Relaxed structures from a DFT study of Cr on Pt's site in free-standing monolayer 1T-PtSe2

They can include metastable forms and reference structures, such as a clean host or a free molecule. Learned potentials proposed many of the starting structures, and made any amorphous part.

A slab (CrPt63Se128, charge +1, net moment 1 μB), relaxed in r2SCAN+rVV10:
192
Lattice="29.4756 0 0 -14.7378 25.5266 0 0 0 19" pbc="T T F"
Se 1.804 1.065 8.142
Se 27.59 1.089 8.059
Se 14.717 23.427 8.141
Se 5.491 1.052 8.194
Se 9.191 1.054 8.197
Se 12.889 1.054 8.197
Se 16.587 1.054 8.196
Se 20.284 1.054 8.192
Se 23.976 1.053 8.178
Se 0.001 4.232 8.181
Se 3.65 4.226 8.196
Se 7.345 4.239 8.191
Se 11.042 4.244 8.187
Se 14.738 4.245 8.185
Se 18.433 4.245 8.185
Se 22.123 4.245 8.182
Se 25.813 4.238 8.177
Se -1.833 7.43 8.193
Se 1.831 7.429 8.194
Se 5.51 7.43 8.187
Se 9.199 7.437 8.182
Se 12.893 7.441 8.178
Se 16.586 7.442 8.18
Se 20.278 7.44 8.186
Se 23.967 7.434 8.192
Se -3.677 10.631 8.202
Se -0.002 10.63 8.201
Se 3.675 10.63 8.195
Se 7.36 10.634 8.185
Se 11.049 10.639 8.178
Se 14.74 10.641 8.179
Se 18.431 10.641 8.186
Se 22.118 10.636 8.196
Se -5.523 13.831 8.207
Se -1.842 13.827 8.211
Se 1.838 13.827 8.206
Se 5.522 13.83 8.196
Se 9.209 13.837 8.185
Se 12.897 13.842 8.183
Se 16.583 13.842 8.188
Se 20.27 13.838 8.198
Se -7.371 17.029 8.207
Se -3.686 17.022 8.214
Se -0.002 17.019 8.215
Se 3.683 17.021 8.207
Se 7.37 17.029 8.196
Se 11.058 17.04 8.189
Se 14.739 17.045 8.192
Se 18.421 17.039 8.198
Se -9.223 20.225 8.199
Se -5.535 20.213 8.209
Se -1.846 20.208 8.214
Se 1.843 20.208 8.211
Se 5.531 20.213 8.203
Se 9.22 20.226 8.196
Se 16.572 20.243 8.195
Se 12.903 20.252 8.198
Se -11.088 23.419 8.182
Se -7.389 23.401 8.199
Se -3.695 23.395 8.207
Se -0.001 23.394 8.207
Se 3.693 23.395 8.202
Se 7.388 23.399 8.194
Se 11.074 23.41 8.183
Pt 3.618 0.009 9.514
Pt 7.338 0.001 9.522
Pt 11.04 0 9.524
Pt 14.738 0 9.523
Pt 18.435 0 9.521
Pt 22.138 0 9.516
Pt 25.837 0.004 9.503
Cr 29.355 0.064 9.513
Pt 27.652 3.15 9.501
Pt 1.808 3.157 9.536
Pt 5.5 3.177 9.52
Pt 9.196 3.186 9.515
Pt 12.891 3.188 9.512
Pt 16.585 3.188 9.512
Pt 20.279 3.186 9.511
Pt 23.969 3.179 9.502
Pt -3.669 6.355 9.515
Pt 0.001 6.358 9.524
Pt 3.671 6.36 9.518
Pt 7.358 6.372 9.51
Pt 11.048 6.378 9.504
Pt 14.738 6.379 9.503
Pt 18.429 6.378 9.506
Pt 22.118 6.372 9.511
Pt -5.52 9.561 9.521
Pt -1.839 9.558 9.524
Pt 1.84 9.559 9.522
Pt 5.522 9.563 9.512
Pt 9.208 9.569 9.503
Pt 12.895 9.573 9.5
Pt 16.582 9.573 9.503
Pt 20.27 9.57 9.512
Pt -7.368 12.764 9.524
Pt -3.684 12.758 9.531
Pt 0 12.757 9.531
Pt 3.685 12.758 9.522
Pt 7.37 12.763 9.511
Pt 11.054 12.768 9.504
Pt 14.738 12.77 9.505
Pt 18.422 12.769 9.513
Pt -9.217 15.966 9.525
Pt -5.532 15.958 9.534
Pt -1.845 15.954 9.538
Pt 1.843 15.953 9.534
Pt 5.531 15.956 9.523
Pt 9.217 15.963 9.513
Pt 12.899 15.969 9.512
Pt 16.577 15.969 9.516
Pt -3.692 19.15 9.538
Pt -0.001 19.147 9.538
Pt 3.69 19.148 9.532
Pt -11.07 19.171 9.523
Pt -7.383 19.157 9.53
Pt 7.379 19.153 9.524
Pt 11.066 19.168 9.52
Pt 14.736 19.174 9.521
Pt -5.544 22.342 9.53
Pt -1.848 22.339 9.534
Pt 1.847 22.338 9.531
Pt 5.541 22.34 9.525
Pt 9.232 22.347 9.526
Pt -9.244 22.355 9.519
Pt 12.907 22.381 9.538
Pt 16.539 22.388 9.514
Se 7.349 2.129 10.845
Se 11.043 2.133 10.84
Se 14.738 2.133 10.839
Se 18.434 2.132 10.838
Se 22.13 2.128 10.837
Se 25.812 2.115 10.842
Se -1.834 5.277 10.843
Se 5.517 5.307 10.842
Se 9.205 5.316 10.834
Se 12.893 5.32 10.829
Se 16.583 5.319 10.829
Se 20.272 5.314 10.834
Se 23.96 5.298 10.837
Se -3.68 8.484 10.845
Se 0.002 8.488 10.848
Se 3.685 8.492 10.841
Se 7.368 8.501 10.831
Se 11.053 8.507 10.825
Se 14.737 8.509 10.824
Se 18.423 8.506 10.83
Se 22.109 8.497 10.838
Se -5.53 11.688 10.849
Se 1.846 11.686 10.849
Se 5.532 11.69 10.838
Se 9.216 11.697 10.829
Se 12.897 11.7 10.825
Se 16.577 11.7 10.83
Se 20.26 11.696 10.84
Se 7.38 14.89 10.839
Se 11.06 14.895 10.832
Se 14.736 14.897 10.835
Se 18.413 14.896 10.842
Se 9.226 18.089 10.843
Se 12.901 18.095 10.844
Se 16.569 18.098 10.846
Se -11.093 21.304 10.843
Se -7.399 21.29 10.849
Se -9.258 24.482 10.843
Se -5.55 24.473 10.85
Se 1.851 24.472 10.849
Se 5.551 24.472 10.846
Se 9.251 24.477 10.845
Se -0.012 2.149 10.937
Se 3.656 2.118 10.859
Se 1.839 5.298 10.854
Se -1.842 11.685 10.853
Se -7.38 14.892 10.851
Se -3.69 14.886 10.858
Se 0.001 14.885 10.858
Se 3.692 14.886 10.85
Se -9.231 18.096 10.851
Se -5.542 18.089 10.858
Se -1.847 18.084 10.862
Se 1.848 18.083 10.859
Se 5.54 18.085 10.85
Se -3.699 21.282 10.857
Se 0.001 21.28 10.858
Se 3.697 21.28 10.854
Se 7.388 21.282 10.851
Se 11.069 21.285 10.857
Se 14.731 21.301 10.86
Se -12.95 24.493 10.877
Se -1.849 24.472 10.85
Se 12.869 24.46 10.941

A slab (CrPt24Se50, net moment 2 μB), relaxed in rev-vdW-DF2:
75
Lattice="18.5935 0 0 -9.2967 16.1024 0 0 0 19" pbc="T T F"
Se 1.834 1.159 8.028
Se 3.719 4.324 8.139
Se 16.832 1.032 8.207
Se 5.481 1.053 8.185
Se 9.262 1.057 8.187
Se 13.034 1.058 8.187
Se -0.011 4.314 8.154
Se 7.425 4.279 8.173
Se 11.158 4.269 8.187
Se 14.895 4.266 8.185
Se -1.861 7.52 8.178
Se 1.859 7.533 8.17
Se 5.581 7.528 8.173
Se 9.298 7.503 8.176
Se 13.017 7.498 8.178
Se -3.731 10.743 8.188
Se -0.007 10.746 8.174
Se 3.727 10.748 8.171
Se 7.451 10.749 8.178
Se 11.156 10.736 8.189
Se -5.631 13.944 8.189
Se -1.897 13.956 8.175
Se 1.858 13.96 8.171
Se 5.615 13.966 8.175
Se 9.356 13.96 8.154
Cr 0.251 0.001 9.502
Pt 3.579 -0.001 9.499
Pt 7.372 -0.001 9.499
Pt 11.154 -0.001 9.5
Pt 14.939 0 9.502
Pt -1.82 3.193 9.502
Pt 1.853 3.243 9.451
Pt 5.546 3.216 9.484
Pt 9.284 3.207 9.506
Pt 13.03 3.203 9.511
Pt -3.709 6.423 9.501
Pt 7.432 6.434 9.496
Pt 11.157 6.423 9.503
Pt 0.001 6.451 9.495
Pt 3.716 6.455 9.491
Pt 13.012 9.647 9.507
Pt -1.865 9.668 9.502
Pt 1.86 9.679 9.495
Pt 5.588 9.679 9.498
Pt 9.297 9.651 9.503
Pt -3.751 12.886 9.514
Pt -0.013 12.894 9.492
Pt 3.734 12.898 9.489
Pt 7.477 12.909 9.499
Pt 11.15 12.859 9.549
Se 0.06 2.145 10.849
Se 7.4 2.145 10.823
Se 11.154 2.141 10.828
Se 14.911 2.137 10.827
Se 3.667 2.158 10.81
Se -1.846 5.354 10.821
Se 1.86 5.367 10.809
Se 5.567 5.359 10.809
Se 9.29 5.355 10.824
Se 13.024 5.353 10.828
Se -3.716 8.574 10.825
Se 0.001 8.599 10.822
Se 3.72 8.603 10.82
Se 7.436 8.582 10.82
Se 11.155 8.569 10.828
Se -1.872 11.822 10.825
Se 1.86 11.832 10.812
Se 5.598 11.835 10.815
Se 9.286 11.788 10.845
Se -3.816 15.049 10.813
Se -0.035 15.044 10.811
Se 3.736 15.043 10.813
Se 7.535 15.068 10.798
Se -5.578 11.778 10.859
Se -7.461 14.943 10.972

A slab (CrPt63Se128, net moment 2 μB), relaxed in r2SCAN+rVV10:
192
Lattice="29.4756 0 0 -14.7378 25.5266 0 0 0 19" pbc="T T F"
Se 1.839 1.099 8.123
Se 27.635 1.068 8.079
Se 25.822 4.24 8.15
Se 0.023 4.257 8.148
Se 14.712 23.384 8.133
Se 23.985 1.045 8.154
Se 5.483 1.064 8.194
Se 9.186 1.063 8.188
Se 12.887 1.061 8.182
Se 16.586 1.059 8.177
Se 20.285 1.055 8.169
Se 11.05 4.249 8.184
Se 14.743 4.247 8.183
Se 18.438 4.245 8.179
Se 22.131 4.241 8.168
Se 3.688 4.267 8.167
Se 7.363 4.253 8.181
Se -1.83 7.442 8.158
Se 9.215 7.443 8.178
Se 12.902 7.439 8.182
Se 16.59 7.438 8.183
Se 20.279 7.436 8.179
Se 23.964 7.435 8.166
Se 1.85 7.452 8.165
Se 5.533 7.451 8.171
Se -3.682 10.636 8.167
Se 0.002 10.64 8.166
Se 3.687 10.641 8.172
Se 7.373 10.637 8.175
Se 11.059 10.632 8.178
Se 14.745 10.631 8.182
Se 18.429 10.633 8.183
Se 22.112 10.634 8.176
Se -5.532 13.832 8.173
Se -1.846 13.832 8.169
Se 1.841 13.831 8.171
Se 5.527 13.828 8.174
Se 9.214 13.823 8.176
Se 12.9 13.822 8.18
Se 16.582 13.829 8.185
Se 20.262 13.833 8.182
Se -7.383 17.031 8.181
Se -3.696 17.026 8.172
Se -0.006 17.023 8.17
Se 3.682 17.02 8.171
Se 7.369 17.015 8.175
Se 11.054 17.01 8.176
Se 14.736 17.02 8.185
Se 18.411 17.034 8.19
Se -9.239 20.231 8.192
Se -5.548 20.22 8.178
Se -1.854 20.215 8.172
Se 1.838 20.211 8.169
Se 5.529 20.206 8.168
Se 9.215 20.2 8.171
Se 12.891 20.199 8.176
Se 16.559 20.238 8.199
Se -11.105 23.424 8.205
Se -7.406 23.409 8.19
Se -3.705 23.404 8.18
Se -0.006 23.401 8.173
Se 3.69 23.398 8.168
Se 7.385 23.391 8.162
Se 11.073 23.38 8.157
Cr 0.008 -0.003 9.491
Pt 3.621 0.018 9.533
Pt 7.332 0.008 9.515
Pt 11.037 0.003 9.506
Pt 14.738 0 9.501
Pt -1.797 3.155 9.459
Pt 1.846 3.199 9.49
Pt 5.513 3.198 9.506
Pt 9.202 3.191 9.51
Pt 12.895 3.188 9.508
Pt 16.591 3.185 9.504
Pt 20.288 3.18 9.496
Pt 23.988 3.171 9.478
Pt -3.661 6.361 9.482
Pt 0.012 6.378 9.484
Pt 3.687 6.389 9.496
Pt 7.369 6.383 9.502
Pt 11.056 6.378 9.506
Pt 14.745 6.375 9.507
Pt 18.437 6.373 9.505
Pt 22.127 6.368 9.495
Pt -5.517 9.563 9.493
Pt -1.837 9.569 9.488
Pt 1.844 9.576 9.494
Pt 5.528 9.576 9.499
Pt 9.214 9.571 9.502
Pt 12.901 9.568 9.505
Pt 16.588 9.567 9.507
Pt 20.274 9.565 9.503
Pt -7.369 12.763 9.501
Pt -3.687 12.764 9.493
Pt -0.003 12.767 9.493
Pt 3.683 12.767 9.497
Pt 7.369 12.763 9.5
Pt 11.055 12.759 9.503
Pt 14.741 12.76 9.507
Pt 18.425 12.762 9.508
Pt 12.895 15.95 9.506
Pt -5.536 15.961 9.498
Pt -1.85 15.96 9.494
Pt 1.837 15.959 9.495
Pt 5.524 15.956 9.499
Pt 9.21 15.95 9.502
Pt 16.576 15.957 9.512
Pt 20.255 15.963 9.508
Pt 3.683 19.148 9.494
Pt 7.37 19.143 9.497
Pt 11.052 19.138 9.503
Pt 14.727 19.147 9.514
Pt -7.389 19.159 9.507
Pt -3.699 19.154 9.497
Pt -0.008 19.151 9.493
Pt 18.399 19.165 9.519
Pt -5.551 22.346 9.505
Pt -1.853 22.342 9.497
Pt 1.843 22.339 9.493
Pt 5.537 22.335 9.49
Pt 9.227 22.329 9.491
Pt 12.896 22.326 9.503
Pt -9.25 22.356 9.523
Pt 16.536 22.37 9.54
Pt 3.7 25.523 9.495
Pt 7.405 25.518 9.485
Pt 11.117 25.509 9.465
Se 3.667 2.147 10.84
Se 7.353 2.135 10.837
Se 11.047 2.129 10.833
Se 14.744 2.125 10.828
Se 18.442 2.122 10.822
Se 22.144 2.117 10.81
Se 25.844 2.101 10.793
Se -1.82 5.287 10.8
Se 1.848 5.324 10.82
Se 5.524 5.326 10.827
Se 9.21 5.32 10.831
Se 12.899 5.315 10.832
Se 16.592 5.311 10.83
Se 20.285 5.306 10.823
Se 23.977 5.295 10.809
Se -3.673 8.492 10.811
Se 0.002 8.505 10.814
Se 3.684 8.516 10.824
Se 7.369 8.511 10.825
Se 11.056 8.507 10.829
Se 14.744 8.504 10.831
Se 18.433 8.501 10.829
Se 22.121 8.496 10.821
Se -5.524 11.693 10.819
Se -1.844 11.697 10.815
Se 1.838 11.703 10.82
Se 5.524 11.703 10.825
Se 9.211 11.698 10.827
Se 12.898 11.695 10.83
Se 16.584 11.695 10.832
Se 20.27 11.694 10.828
Se -7.374 14.893 10.826
Se -3.691 14.893 10.818
Se -0.007 14.895 10.818
Se 3.679 14.895 10.822
Se 7.365 14.89 10.826
Se 11.051 14.886 10.828
Se 14.736 14.886 10.834
Se 18.42 14.891 10.834
Se -9.226 18.091 10.835
Se -5.541 18.09 10.823
Se -1.852 18.089 10.818
Se 1.836 18.088 10.818
Se 5.523 18.085 10.822
Se 9.206 18.077 10.828
Se 12.888 18.074 10.833
Se 16.568 18.084 10.842
Se -7.394 21.286 10.833
Se -3.7 21.281 10.822
Se -0.005 21.279 10.818
Se 3.689 21.277 10.816
Se 7.377 21.274 10.818
Se 11.054 21.261 10.829
Se 14.716 21.268 10.849
Se -9.249 24.482 10.846
Se -5.548 24.472 10.832
Se -1.849 24.467 10.824
Se 1.85 24.465 10.819
Se 5.551 24.463 10.813
Se 9.256 24.462 10.804
Se 0.031 2.137 10.858
Se -11.085 21.287 10.851
Se 12.907 24.429 10.865
Se -12.895 24.457 10.921

A slab (CrPt24Se50, charge -1, net moment 3 μB), relaxed in rev-vdW-DF2:
75
Lattice="18.5935 0 0 -9.2967 16.1024 0 0 0 19" pbc="T T F"
Se 1.861 1.075 8.147
Se 16.733 1.075 8.147
Se 9.297 13.953 8.149
Se 5.574 1.074 8.175
Se 9.297 1.077 8.177
Se 13.021 1.074 8.175
Se 0 4.283 8.179
Se 3.717 4.29 8.174
Se 7.438 4.294 8.183
Se 11.155 4.294 8.183
Se 14.877 4.289 8.174
Se -1.861 7.509 8.171
Se 1.861 7.51 8.172
Se 5.582 7.513 8.178
Se 9.297 7.514 8.185
Se 13.012 7.512 8.177
Se -3.725 10.737 8.172
Se 0 10.736 8.167
Se 3.724 10.737 8.173
Se 7.441 10.738 8.176
Se 11.153 10.738 8.176
Se -5.588 13.961 8.181
Se -1.864 13.96 8.172
Se 1.863 13.96 8.173
Se 5.588 13.961 8.181
Cr 0 0 9.5
Pt 3.701 0 9.5
Pt 7.432 0 9.5
Pt 11.162 0 9.5
Pt 14.892 0 9.5
Pt -1.851 3.207 9.5
Pt 1.851 3.207 9.499
Pt 5.572 3.217 9.502
Pt 9.297 3.219 9.508
Pt 13.021 3.217 9.502
Pt -3.716 6.436 9.5
Pt 0 6.435 9.496
Pt 3.716 6.436 9.5
Pt 7.437 6.441 9.509
Pt 11.157 6.441 9.508
Pt -5.581 9.666 9.501
Pt -1.86 9.661 9.492
Pt 1.86 9.661 9.493
Pt 5.581 9.666 9.502
Pt 9.297 9.668 9.505
Pt -7.446 12.896 9.501
Pt -3.725 12.885 9.498
Pt 0 12.883 9.493
Pt 3.725 12.885 9.498
Pt 7.446 12.896 9.501
Se 3.709 2.142 10.82
Se 7.433 2.143 10.828
Se 11.16 2.143 10.828
Se 14.884 2.142 10.82
Se -1.856 5.364 10.825
Se 1.856 5.364 10.825
Se 5.572 5.366 10.828
Se 9.297 5.367 10.834
Se 13.022 5.365 10.828
Se -3.715 8.59 10.823
Se 0 8.589 10.817
Se 3.715 8.59 10.824
Se 7.436 8.593 10.83
Se 11.158 8.593 10.83
Se -5.58 11.813 10.826
Se -1.859 11.808 10.818
Se 1.859 11.809 10.818
Se 5.58 11.813 10.826
Se 9.297 11.82 10.822
Se -3.724 15.029 10.825
Se 0 15.025 10.824
Se 3.724 15.029 10.826
Se 0 2.149 10.851
Se -7.436 15.029 10.852
Se 7.437 15.028 10.853

A slab (CrPt63Se128, charge -1, net moment 3 μB), relaxed in r2SCAN+rVV10:
192
Lattice="29.4756 0 0 -14.7378 25.5266 0 0 0 19" pbc="T T F"
Se 1.856 1.072 8.139
Se 27.62 1.072 8.139
Se 0 17.018 8.145
Se 14.738 23.383 8.14
Se 5.522 1.064 8.174
Se 9.21 1.07 8.178
Se 12.895 1.071 8.18
Se 16.581 1.071 8.18
Se 20.266 1.069 8.177
Se 23.954 1.063 8.174
Se 0 4.244 8.18
Se 3.682 4.251 8.174
Se 7.37 4.255 8.184
Se 11.054 4.258 8.193
Se 14.738 4.259 8.196
Se 18.421 4.258 8.193
Se 22.105 4.255 8.184
Se 25.793 4.25 8.174
Se -1.844 7.437 8.17
Se 1.843 7.437 8.17
Se 5.53 7.442 8.177
Se 9.215 7.444 8.193
Se 12.897 7.446 8.203
Se 16.579 7.446 8.203
Se 20.261 7.444 8.193
Se 23.945 7.442 8.177
Se -3.689 10.63 8.165
Se 0 10.63 8.158
Se 3.689 10.63 8.165
Se 7.375 10.632 8.18
Se 11.057 10.634 8.196
Se 14.738 10.634 8.203
Se 18.418 10.634 8.196
Se 22.101 10.632 8.18
Se -5.533 13.823 8.163
Se -1.845 13.823 8.15
Se 1.845 13.823 8.15
Se 5.533 13.823 8.163
Se 9.218 13.824 8.18
Se 12.898 13.824 8.193
Se 16.577 13.824 8.193
Se 20.258 13.824 8.18
Se -7.376 17.017 8.165
Se -3.689 17.017 8.15
Se 3.689 17.017 8.15
Se 7.376 17.017 8.165
Se 11.06 17.016 8.178
Se 14.738 17.016 8.185
Se 18.416 17.016 8.178
Se -9.219 20.212 8.17
Se -5.532 20.212 8.157
Se -1.844 20.213 8.15
Se 1.844 20.213 8.15
Se 5.532 20.212 8.158
Se 9.219 20.212 8.171
Se 12.898 20.211 8.176
Se 16.577 20.212 8.176
Se -11.064 23.405 8.181
Se -7.376 23.404 8.171
Se -3.688 23.406 8.165
Se 0 23.407 8.163
Se 3.688 23.406 8.165
Se 7.376 23.404 8.171
Se 11.063 23.405 8.181
Cr 0 0 9.5
Pt 3.668 0 9.499
Pt 7.36 0 9.5
Pt 11.05 0 9.5
Pt 14.738 0 9.5
Pt 18.426 0 9.5
Pt 22.116 0 9.5
Pt 25.808 0 9.5
Pt -1.834 3.178 9.5
Pt 1.834 3.178 9.499
Pt 5.519 3.186 9.502
Pt 9.207 3.189 9.512
Pt 12.894 3.19 9.516
Pt 16.581 3.19 9.516
Pt 20.269 3.19 9.511
Pt 23.957 3.186 9.502
Pt -3.68 6.374 9.499
Pt 0 6.373 9.496
Pt 3.68 6.374 9.499
Pt 7.366 6.379 9.511
Pt 11.052 6.381 9.523
Pt 14.738 6.381 9.528
Pt 18.424 6.381 9.523
Pt 22.11 6.379 9.511
Pt -5.525 9.569 9.5
Pt -1.841 9.568 9.489
Pt 1.841 9.568 9.489
Pt 5.525 9.569 9.5
Pt 9.21 9.572 9.516
Pt 12.895 9.573 9.528
Pt 16.58 9.573 9.528
Pt 20.266 9.572 9.516
Pt -7.369 12.763 9.5
Pt -3.684 12.762 9.483
Pt 0 12.761 9.476
Pt 3.684 12.762 9.483
Pt 7.369 12.763 9.5
Pt 11.053 12.765 9.516
Pt 14.738 12.765 9.523
Pt 18.422 12.765 9.516
Pt -9.213 15.957 9.5
Pt -5.528 15.955 9.483
Pt -1.843 15.954 9.472
Pt 1.843 15.954 9.472
Pt 5.528 15.955 9.483
Pt 9.213 15.957 9.5
Pt 12.896 15.958 9.513
Pt 16.579 15.958 9.513
Pt -7.372 19.148 9.487
Pt -3.686 19.146 9.476
Pt 0 19.145 9.472
Pt 3.686 19.146 9.476
Pt 7.372 19.148 9.487
Pt -11.058 19.153 9.5
Pt 11.058 19.153 9.501
Pt 14.738 19.153 9.504
Pt -12.903 22.349 9.501
Pt -9.219 22.34 9.497
Pt -5.531 22.337 9.487
Pt -1.844 22.336 9.483
Pt 1.844 22.336 9.483
Pt 5.531 22.337 9.489
Pt 9.219 22.34 9.498
Pt 12.904 22.349 9.501
Se 3.675 2.122 10.819
Se 7.362 2.122 10.829
Se 11.05 2.12 10.835
Se 14.738 2.12 10.837
Se 18.425 2.12 10.835
Se 22.114 2.122 10.829
Se 25.801 2.122 10.819
Se -1.84 5.315 10.825
Se 1.839 5.315 10.824
Se 5.519 5.314 10.829
Se 9.205 5.315 10.842
Se 12.894 5.314 10.849
Se 16.582 5.314 10.849
Se 20.27 5.315 10.842
Se 23.957 5.314 10.829
Se -3.679 8.51 10.822
Se 0 8.511 10.815
Se 3.679 8.51 10.822
Se 7.361 8.51 10.835
Se 11.049 8.509 10.849
Se 18.427 8.509 10.849
Se 22.114 8.51 10.835
Se -5.52 11.703 10.819
Se -1.839 11.702 10.806
Se 1.839 11.702 10.806
Se 5.52 11.703 10.819
Se 9.205 11.703 10.837
Se 12.893 11.704 10.849
Se 16.583 11.704 10.849
Se 20.271 11.703 10.837
Se -7.363 14.895 10.819
Se -3.68 14.893 10.803
Se 0 14.892 10.797
Se 3.68 14.893 10.803
Se 7.363 14.895 10.819
Se 11.049 14.897 10.835
Se 14.738 14.897 10.842
Se 18.426 14.897 10.835
Se -9.206 18.086 10.821
Se -5.523 18.082 10.806
Se -1.841 18.08 10.797
Se 1.841 18.08 10.797
Se 5.523 18.082 10.806
Se 9.206 18.086 10.822
Se 12.894 18.089 10.83
Se 16.581 18.089 10.83
Se -11.055 21.276 10.826
Se -7.367 21.271 10.816
Se -3.684 21.268 10.806
Se 0 21.268 10.803
Se 3.684 21.268 10.806
Se 7.367 21.272 10.816
Se 11.056 21.276 10.826
Se 14.738 21.283 10.821
Se -9.216 24.463 10.825
Se -5.528 24.457 10.822
Se -1.843 24.456 10.819
Se 1.843 24.456 10.819
Se 5.528 24.458 10.822
Se 9.216 24.463 10.826
Se 0 2.143 10.86
Se 14.738 8.509 10.855
Se -12.882 24.456 10.861
Se 12.882 24.455 10.861
